Relaxed structures from a DFT study of Ti at the Σ5 (310)[001] symmetric tilt grain boundary in fcc Rh

They can include metastable forms and reference structures, such as a clean host or a free molecule. Learned potentials proposed many of the starting structures, and made any amorphous part.

A periodic cell (Rh151Ti), relaxed in r2SCAN with the first 24 atoms held:
152
Lattice="7.6012 6.0093 0 -7.6012 6.0093 0 0 0 23.541" pbc="T T T"
Rh -1.9 2.79 0.584
Rh 1.9 2.79 0.584
Rh -1.9 8.799 0.584
Rh 1.9 8.799 0.584
Rh 0 0.885 0.99
Rh -3.801 6.894 0.99
Rh 0 6.894 0.99
Rh 3.801 6.894 0.99
Rh -5.701 5.105 1.767
Rh -1.9 5.105 1.767
Rh 1.9 5.105 1.767
Rh 5.701 5.105 1.767
Rh -1.9 2.1 21.774
Rh 1.9 2.1 21.774
Rh -1.9 8.109 21.774
Rh 1.9 8.109 21.774
Rh -3.8 3.89 22.551
Rh 0 3.889 22.551
Rh 3.8 3.89 22.551
Rh 0 9.899 22.551
Rh -5.701 5.795 22.957
Rh -1.9 5.795 22.957
Rh 1.9 5.794 22.957
Rh 5.701 5.795 22.957
Rh -3.801 3.303 2.267
Rh 0.001 3.303 2.267
Rh 3.799 3.3 2.268
Rh 0.002 9.31 2.268
Rh -1.899 1.509 2.853
Rh 1.902 1.507 2.853
Rh -1.899 7.519 2.856
Rh 1.901 7.516 2.853
Rh -3.799 5.703 3.483
Rh -0.003 5.704 3.483
Rh 3.801 5.704 3.481
Rh -0.001 11.713 3.481
Rh -1.901 3.9 4.113
Rh 1.898 3.9 4.112
Rh -1.9 9.913 4.12
Rh 1.902 9.909 4.112
Rh 0.001 2.106 4.687
Rh -3.8 8.115 4.688
Rh -0.001 8.115 4.688
Rh 3.8 8.115 4.686
Rh -5.699 6.329 5.26
Rh -1.902 6.324 5.271
Rh 1.896 6.328 5.26
Rh 5.7 6.328 5.262
Rh -3.801 4.52 5.893
Rh -0.002 4.52 5.893
Rh 3.792 4.519 5.889
Rh 0.005 10.529 5.889
Rh -1.902 2.713 6.509
Rh 1.9 2.703 6.513
Rh -1.902 8.733 6.491
Rh 1.896 8.714 6.513
Rh -0.001 0.921 7.082
Rh -3.801 6.928 7.1
Rh -0.007 6.928 7.1
Rh 3.795 6.931 7.082
Rh -5.711 5.133 7.647
Rh 1.905 5.133 7.648
Rh -1.903 5.139 7.684
Rh 5.697 5.132 7.665
Rh -3.798 3.336 8.296
Rh -0.009 3.337 8.296
Rh 3.79 3.327 8.297
Rh 0.004 9.337 8.296
Rh 1.899 1.524 8.921
Rh -1.905 7.524 8.922
Rh 1.893 7.533 8.921
Rh 5.696 7.5 8.9
Rh 3.793 5.73 9.501
Rh 0.001 11.74 9.5
Rh -3.777 5.727 9.571
Rh -0.032 5.727 9.571
Rh -1.904 3.926 10.005
Rh 1.873 3.945 10.01
Rh -1.904 9.927 10.011
Rh 1.92 9.954 10.009
Rh -0.008 2.13 10.771
Rh -3.798 8.144 10.787
Rh -0.007 8.147 10.786
Rh 3.804 8.14 10.77
Rh 5.698 6.234 11.185
Rh -5.719 6.259 11.189
Ti -1.903 6.322 11.23
Rh 1.912 6.26 11.189
Rh -1.904 3.207 12.353
Rh 1.897 3.191 12.354
Rh -1.903 9.201 12.358
Rh 1.897 9.201 12.353
Rh -3.814 5.095 12.691
Rh 0.002 5.093 12.69
Rh 3.793 5.09 12.746
Rh -0.006 11.1 12.747
Rh -5.709 6.889 13.549
Rh -1.906 6.854 13.532
Rh 1.898 6.889 13.548
Rh 5.696 6.889 13.539
Rh -0.005 2.684 14.036
Rh -3.802 8.691 14.035
Rh -0.006 8.691 14.035
Rh 3.798 8.693 14.036
Rh -1.905 4.482 14.612
Rh 1.9 4.48 14.627
Rh -1.905 10.49 14.624
Rh 1.891 10.489 14.626
Rh -3.81 6.296 15.247
Rh 0.003 6.296 15.246
Rh -0.004 0.291 15.253
Rh 3.799 6.301 15.252
Rh -1.901 2.097 15.881
Rh 1.9 2.095 15.882
Rh -1.901 8.122 15.898
Rh 1.899 8.104 15.881
Rh -3.802 3.895 16.452
Rh -0.003 3.896 16.452
Rh 3.793 3.897 16.45
Rh 0.003 9.906 16.451
Rh -5.705 5.686 17.037
Rh -1.904 5.69 17.026
Rh 1.899 5.686 17.037
Rh 5.698 5.687 17.035
Rh -0.003 1.489 17.655
Rh -3.805 7.496 17.655
Rh -0.001 7.497 17.655
Rh 3.8 7.499 17.655
Rh -1.902 3.301 18.277
Rh 1.897 3.299 18.278
Rh -1.902 9.309 18.269
Rh 1.901 9.308 18.278
Rh -3.803 5.093 18.854
Rh -0.003 5.093 18.854
Rh 3.797 5.092 18.855
Rh -0.001 11.101 18.855
Rh -5.705 6.889 19.432
Rh -1.905 6.89 19.429
Rh 1.898 6.889 19.432
Rh 5.697 6.89 19.43
Rh -0.003 2.687 20.058
Rh -3.804 8.695 20.059
Rh -0.001 8.695 20.059
Rh 3.799 8.696 20.059
Rh -1.901 4.504 20.687
Rh 1.899 4.504 20.688
Rh -1.901 10.51 20.679
Rh 1.901 10.513 20.689
Rh -0.002 0.29 21.273
Rh -3.801 6.3 21.274
Rh -0.001 6.3 21.273
Rh 3.801 6.298 21.274

A slab (Rh151Ti), relaxed in r2SCAN with the first 24 atoms held:
152
Lattice="7.6012 6.0093 0 -7.6012 6.0093 0 0 0 35.29" pbc="T T F"
Rh -1.902 2.07 15.888
Rh 1.899 2.069 15.888
Rh -1.902 8.079 15.888
Rh 1.899 8.079 15.888
Rh -3.802 3.863 16.633
Rh -0.002 3.863 16.633
Rh 3.799 3.863 16.633
Rh -0.002 9.872 16.633
Rh -5.702 5.768 17.058
Rh -1.902 5.768 17.058
Rh 1.899 5.768 17.058
Rh 5.699 5.768 17.058
Rh -1.902 2.848 18.229
Rh 1.899 2.848 18.229
Rh -1.902 8.857 18.229
Rh 1.899 8.857 18.229
Rh -0.002 0.94 18.611
Rh -3.802 6.949 18.611
Rh -0.002 6.949 18.611
Rh 3.799 6.949 18.611
Rh -5.702 5.164 19.42
Rh -1.902 5.164 19.42
Rh 1.899 5.164 19.42
Rh 5.699 5.164 19.42
Rh -1.905 3.291 6.495
Rh 1.895 3.291 6.495
Rh -1.905 9.3 6.495
Rh 1.895 9.3 6.495
Rh -3.805 5.056 7.043
Rh -0.005 5.056 7.043
Rh 3.796 5.056 7.043
Rh -0.005 11.066 7.043
Rh -5.705 6.87 7.573
Rh -1.904 6.87 7.573
Rh 1.896 6.87 7.573
Rh 5.697 6.869 7.573
Rh -0.005 2.651 8.12
Rh -3.806 8.661 8.12
Rh -0.005 8.661 8.119
Rh 3.795 8.661 8.12
Rh -1.905 4.493 8.759
Rh 1.895 4.493 8.759
Rh -1.905 10.503 8.759
Rh 1.895 10.503 8.759
Rh -0.004 0.302 9.365
Rh -3.804 6.311 9.365
Rh -0.004 6.311 9.365
Rh 3.797 6.311 9.365
Rh -1.904 2.077 9.946
Rh 1.897 2.076 9.946
Rh -1.904 8.086 9.946
Rh 1.897 8.086 9.946
Rh -3.804 3.882 10.556
Rh -0.004 3.882 10.556
Rh 3.797 3.882 10.556
Rh -0.004 9.891 10.556
Rh -5.704 5.674 11.141
Rh -1.903 5.674 11.141
Rh 1.897 5.674 11.141
Rh 5.698 5.674 11.141
Rh -0.003 1.472 11.762
Rh -3.804 7.481 11.762
Rh -0.003 7.481 11.762
Rh 3.797 7.481 11.762
Rh -1.903 3.264 12.361
Rh 1.898 3.264 12.361
Rh -1.903 9.273 12.361
Rh 1.898 9.273 12.361
Rh -3.804 5.068 12.951
Rh -0.003 5.068 12.951
Rh 3.798 5.068 12.951
Rh -0.003 11.077 12.951
Rh -5.704 6.868 13.543
Rh -1.904 6.868 13.543
Rh 1.897 6.868 13.543
Rh 5.697 6.869 13.543
Rh -0.003 2.662 14.162
Rh -3.804 8.672 14.162
Rh -0.003 8.671 14.162
Rh 3.798 8.672 14.161
Rh -1.902 4.473 14.779
Rh 1.899 4.473 14.779
Rh -1.902 10.483 14.779
Rh 1.899 10.483 14.779
Rh -0.001 0.262 15.371
Rh -3.802 6.271 15.371
Rh -0.001 6.271 15.371
Rh 3.799 6.271 15.371
Rh -3.802 3.356 19.916
Rh 0 3.357 19.916
Rh 3.8 3.355 19.917
Rh -0.001 9.365 19.917
Rh -1.902 1.56 20.497
Rh 1.9 1.559 20.493
Rh -1.902 7.569 20.497
Rh 1.898 7.568 20.493
Rh -3.804 5.759 21.129
Rh -0.002 5.759 21.129
Rh 3.795 5.757 21.129
Rh -0.001 11.768 21.128
Rh 1.899 3.947 21.749
Rh -1.903 3.955 21.749
Rh -1.903 9.969 21.743
Rh 1.894 9.956 21.749
Rh -0.002 2.152 22.33
Rh -3.803 8.159 22.34
Rh -0.003 8.159 22.339
Rh 3.797 8.161 22.33
Rh -5.716 6.357 22.91
Rh -1.903 6.363 22.931
Rh 1.91 6.357 22.911
Rh 5.698 6.356 22.928
Rh -3.801 4.567 23.525
Rh -0.007 4.567 23.525
Rh 3.795 4.56 23.533
Rh 0 10.57 23.533
Rh -1.904 2.743 24.134
Rh 1.901 2.762 24.148
Rh 1.892 8.77 24.148
Rh -1.903 8.753 24.151
Rh 0.001 0.963 24.731
Rh -3.798 6.975 24.738
Rh -0.012 6.974 24.739
Rh 3.79 6.973 24.732
Rh -5.688 5.184 25.334
Rh 1.879 5.184 25.333
Rh 5.697 5.159 25.343
Rh -1.906 5.186 25.356
Rh -3.814 3.397 25.916
Rh 0.003 3.398 25.916
Rh 3.82 3.379 25.934
Rh -0.027 9.388 25.934
Rh -1.905 1.583 26.515
Rh 1.907 1.579 26.534
Rh 1.884 7.589 26.535
Ti -1.906 7.566 26.605
Rh 3.804 5.748 27.16
Rh -3.797 5.758 27.16
Rh -0.013 5.758 27.158
Rh -0.012 11.757 27.16
Rh -1.905 3.961 27.701
Rh 1.921 3.951 27.719
Rh -1.905 9.976 27.71
Rh 1.874 9.961 27.719
Rh 0.001 2.148 28.233
Rh -3.795 8.153 28.247
Rh -0.015 8.153 28.247
Rh 3.792 8.157 28.233
Rh -5.716 6.357 28.794
Rh -1.904 6.394 28.808
Rh 1.906 6.357 28.793
Rh 5.697 6.454 28.806

A slab (Rh151Ti), relaxed in r2SCAN with the first 24 atoms held:
152
Lattice="7.6012 6.0093 0 -7.6012 6.0093 0 0 0 35.29" pbc="T T F"
Rh -1.902 2.07 15.888
Rh 1.899 2.069 15.888
Rh -1.902 8.079 15.888
Rh 1.899 8.079 15.888
Rh -3.802 3.863 16.633
Rh -0.002 3.863 16.633
Rh 3.799 3.863 16.633
Rh -0.002 9.872 16.633
Rh -5.702 5.768 17.058
Rh -1.902 5.768 17.058
Rh 1.899 5.768 17.058
Rh 5.699 5.768 17.058
Rh -1.902 2.848 18.229
Rh 1.899 2.848 18.229
Rh -1.902 8.857 18.229
Rh 1.899 8.857 18.229
Rh -0.002 0.94 18.611
Rh -3.802 6.949 18.611
Rh -0.002 6.949 18.611
Rh 3.799 6.949 18.611
Rh -5.702 5.164 19.42
Rh -1.902 5.164 19.42
Rh 1.899 5.164 19.42
Rh 5.699 5.164 19.42
Rh -1.905 3.291 6.495
Rh 1.895 3.291 6.495
Rh -1.905 9.3 6.495
Rh 1.895 9.3 6.495
Rh -3.805 5.056 7.043
Rh -0.004 5.056 7.043
Rh 3.796 5.056 7.043
Rh -0.005 11.066 7.043
Rh -5.705 6.869 7.573
Rh -1.904 6.869 7.573
Rh 1.896 6.869 7.573
Rh 5.697 6.869 7.573
Rh -0.005 2.651 8.12
Rh -3.806 8.661 8.12
Rh -0.005 8.661 8.12
Rh 3.795 8.661 8.12
Rh -1.905 4.493 8.759
Rh 1.895 4.493 8.759
Rh -1.905 10.502 8.759
Rh 1.895 10.502 8.759
Rh -0.004 0.302 9.365
Rh -3.804 6.311 9.365
Rh -0.004 6.311 9.365
Rh 3.797 6.311 9.365
Rh -1.904 2.076 9.946
Rh 1.897 2.076 9.946
Rh -1.904 8.086 9.946
Rh 1.897 8.086 9.946
Rh -3.804 3.881 10.556
Rh -0.004 3.882 10.556
Rh 3.797 3.882 10.556
Rh -0.004 9.891 10.556
Rh -5.704 5.674 11.141
Rh -1.903 5.674 11.141
Rh 1.897 5.674 11.141
Rh 5.698 5.674 11.141
Rh -0.003 1.472 11.762
Rh -3.804 7.481 11.762
Rh -0.003 7.481 11.762
Rh 3.798 7.481 11.762
Rh -1.902 3.264 12.361
Rh 1.898 3.264 12.361
Rh -1.902 9.273 12.361
Rh 1.898 9.273 12.361
Rh -3.803 5.068 12.95
Rh -0.003 5.068 12.951
Rh 3.798 5.068 12.951
Rh -0.003 11.077 12.95
Rh -5.704 6.869 13.543
Rh -1.904 6.868 13.543
Rh 1.897 6.868 13.543
Rh 5.698 6.869 13.543
Rh -0.003 2.662 14.162
Rh -3.803 8.672 14.161
Rh -0.003 8.671 14.162
Rh 3.798 8.672 14.161
Rh -1.902 4.473 14.779
Rh 1.899 4.474 14.78
Rh -1.902 10.483 14.779
Rh 1.899 10.482 14.779
Rh -0.001 0.261 15.371
Rh -3.802 6.271 15.371
Rh -0.001 6.271 15.372
Rh 3.8 6.271 15.371
Rh -3.802 3.353 19.915
Rh 0.001 3.36 19.912
Rh 3.8 3.355 19.921
Rh -0.003 9.369 19.911
Rh -1.895 1.56 20.501
Rh 1.899 1.56 20.499
Rh -1.901 7.569 20.499
Rh 1.891 7.569 20.502
Rh -3.804 5.758 21.128
Rh -0.002 5.753 21.13
Rh 3.798 5.77 21.112
Rh -0.004 11.762 21.13
Rh -1.905 3.952 21.745
Rh 1.899 9.961 21.745
Rh 1.9 3.951 21.754
Rh -1.907 9.96 21.754
Rh -0.014 2.149 22.318
Rh -3.803 8.164 22.341
Rh 0.008 8.158 22.318
Rh 3.798 8.155 22.336
Rh -5.699 6.361 22.926
Rh -1.908 6.361 22.926
Rh 1.898 6.353 22.931
Rh 5.699 6.353 22.931
Rh -3.804 4.548 23.517
Rh 3.798 4.548 23.545
Rh -0.005 4.569 23.528
Rh -0.002 10.578 23.528
Rh -1.898 2.755 24.146
Rh 1.891 8.764 24.146
Rh 1.901 2.76 24.153
Rh -1.908 8.769 24.154
Rh 0.014 0.979 24.725
Rh -3.806 6.991 24.736
Rh -0.023 6.989 24.725
Rh 3.796 6.959 24.732
Rh -5.705 5.175 25.341
Rh -1.904 5.176 25.341
Rh 1.907 5.156 25.343
Rh 5.687 5.155 25.343
Rh -3.804 3.396 25.915
Rh 0.007 3.398 25.923
Rh -0.015 9.408 25.924
Ti 3.795 3.369 26.012
Rh -1.904 1.575 26.525
Rh 1.907 1.588 26.531
Rh -1.918 7.599 26.532
Rh 1.896 7.584 26.524
Rh 0.017 5.738 27.171
Rh 3.796 5.747 27.152
Rh -3.805 5.761 27.172
Rh -0.027 11.748 27.172
Rh -1.9 3.957 27.706
Rh 1.895 3.961 27.729
Rh -1.903 9.971 27.728
Rh 1.893 9.966 27.706
Rh -0.015 2.134 28.242
Rh 0.008 8.143 28.241
Rh -3.805 8.154 28.249
Rh 3.797 8.188 28.25
Rh -5.74 6.371 28.79
Rh -1.869 6.372 28.791
Rh 1.921 6.407 28.8
Rh 5.671 6.407 28.8

A slab (Rh151Ti), relaxed in r2SCAN with the first 24 atoms held:
152
Lattice="7.6012 6.0093 0 -7.6012 6.0093 0 0 0 35.29" pbc="T T F"
Rh -1.902 2.07 15.888
Rh 1.899 2.069 15.888
Rh -1.902 8.079 15.888
Rh 1.899 8.079 15.888
Rh -3.802 3.863 16.633
Rh -0.002 3.863 16.633
Rh 3.799 3.863 16.633
Rh -0.002 9.872 16.633
Rh -5.702 5.768 17.058
Rh -1.902 5.768 17.058
Rh 1.899 5.768 17.058
Rh 5.699 5.768 17.058
Rh -1.902 2.848 18.229
Rh 1.899 2.848 18.229
Rh -1.902 8.857 18.229
Rh 1.899 8.857 18.229
Rh -0.002 0.94 18.611
Rh -3.802 6.949 18.611
Rh -0.002 6.949 18.611
Rh 3.799 6.949 18.611
Rh -5.702 5.164 19.42
Rh -1.902 5.164 19.42
Rh 1.899 5.164 19.42
Rh 5.699 5.164 19.42
Rh -1.905 3.291 6.494
Rh 1.895 3.291 6.494
Rh -1.905 9.301 6.494
Rh 1.895 9.301 6.494
Rh -3.805 5.057 7.043
Rh -0.005 5.057 7.043
Rh 3.796 5.057 7.043
Rh -0.005 11.066 7.043
Rh -5.705 6.87 7.573
Rh -1.904 6.87 7.573
Rh 1.896 6.87 7.573
Rh 5.697 6.87 7.573
Rh -0.005 2.652 8.119
Rh -3.806 8.661 8.119
Rh -0.005 8.661 8.119
Rh 3.795 8.661 8.119
Rh -1.906 4.494 8.759
Rh 1.895 4.494 8.759
Rh -1.905 10.503 8.759
Rh 1.895 10.503 8.759
Rh -0.004 0.302 9.365
Rh -3.804 6.311 9.365
Rh -0.004 6.311 9.365
Rh 3.797 6.311 9.365
Rh -1.904 2.077 9.946
Rh 1.897 2.077 9.946
Rh -1.904 8.086 9.946
Rh 1.897 8.086 9.946
Rh -3.804 3.882 10.555
Rh -0.004 3.882 10.556
Rh 3.797 3.882 10.555
Rh -0.004 9.891 10.555
Rh -5.704 5.674 11.141
Rh -1.903 5.674 11.141
Rh 1.897 5.674 11.141
Rh 5.698 5.674 11.141
Rh -0.003 1.472 11.762
Rh -3.804 7.481 11.762
Rh -0.003 7.481 11.762
Rh 3.797 7.481 11.761
Rh -1.903 3.264 12.361
Rh 1.898 3.264 12.361
Rh -1.903 9.273 12.361
Rh 1.898 9.273 12.361
Rh -3.803 5.068 12.951
Rh -0.003 5.068 12.951
Rh 3.798 5.068 12.95
Rh -0.003 11.077 12.95
Rh -5.704 6.868 13.543
Rh -1.904 6.868 13.543
Rh 1.897 6.869 13.543
Rh 5.697 6.868 13.543
Rh -0.003 2.662 14.162
Rh -3.803 8.672 14.161
Rh -0.003 8.671 14.161
Rh 3.798 8.672 14.162
Rh -1.902 4.473 14.779
Rh 1.899 4.473 14.779
Rh -1.902 10.483 14.779
Rh 1.899 10.483 14.779
Rh -0.001 0.261 15.372
Rh -3.802 6.271 15.372
Rh -0.001 6.271 15.372
Rh 3.8 6.271 15.372
Rh -3.802 3.355 19.922
Rh -0.002 3.354 19.917
Rh 3.799 3.355 19.917
Rh 0 9.364 19.917
Rh -1.903 1.558 20.498
Rh 1.898 1.559 20.497
Rh -1.901 7.569 20.497
Rh 1.899 7.568 20.498
Rh -3.804 5.757 21.126
Rh -0.002 5.758 21.125
Rh 3.798 5.756 21.129
Rh -0.004 11.767 21.125
Rh 1.896 3.951 21.75
Rh -1.899 3.953 21.753
Rh -1.903 9.961 21.75
Rh 1.891 9.962 21.753
Rh -0.007 2.145 22.337
Rh -3.803 8.158 22.334
Rh 0.002 8.155 22.337
Rh 3.798 8.175 22.314
Rh -5.707 6.359 22.924
Rh -1.9 6.358 22.923
Rh 1.904 6.359 22.931
Rh 5.692 6.359 22.931
Rh -3.804 4.567 23.535
Rh -0.012 4.561 23.52
Rh 3.797 4.56 23.533
Rh 0.006 10.571 23.52
Rh 1.899 2.754 24.144
Rh -1.906 8.763 24.144
Rh -1.908 2.752 24.152
Rh 1.9 8.76 24.151
Rh -0.007 0.967 24.737
Rh -3.805 6.959 24.722
Rh -0.001 6.977 24.738
Rh 3.797 6.957 24.743
Rh -5.714 5.162 25.343
Rh -1.895 5.163 25.342
Rh 1.908 5.168 25.344
Rh 5.684 5.168 25.343
Rh -3.805 3.385 25.932
Rh 0.014 3.397 25.918
Rh 3.796 3.401 25.936
Rh -0.023 9.406 25.918
Rh -1.926 1.561 26.534
Rh 1.888 1.574 26.525
Rh -1.9 7.583 26.526
Rh 1.915 7.57 26.532
Rh -3.806 5.748 27.158
Rh 0.024 5.736 27.183
Ti 3.795 5.801 27.233
Rh -0.034 11.745 27.183
Rh -1.887 3.955 27.71
Rh 1.907 3.952 27.718
Rh -1.914 9.961 27.716
Rh 1.881 9.965 27.711
Rh -0.025 2.133 28.244
Rh 0.017 8.142 28.243
Rh -3.805 8.152 28.24
Rh 3.795 8.193 28.268
Rh 1.983 6.342 28.808
Rh 5.606 6.338 28.807
Rh -5.713 6.382 28.781
Rh -1.898 6.38 28.782
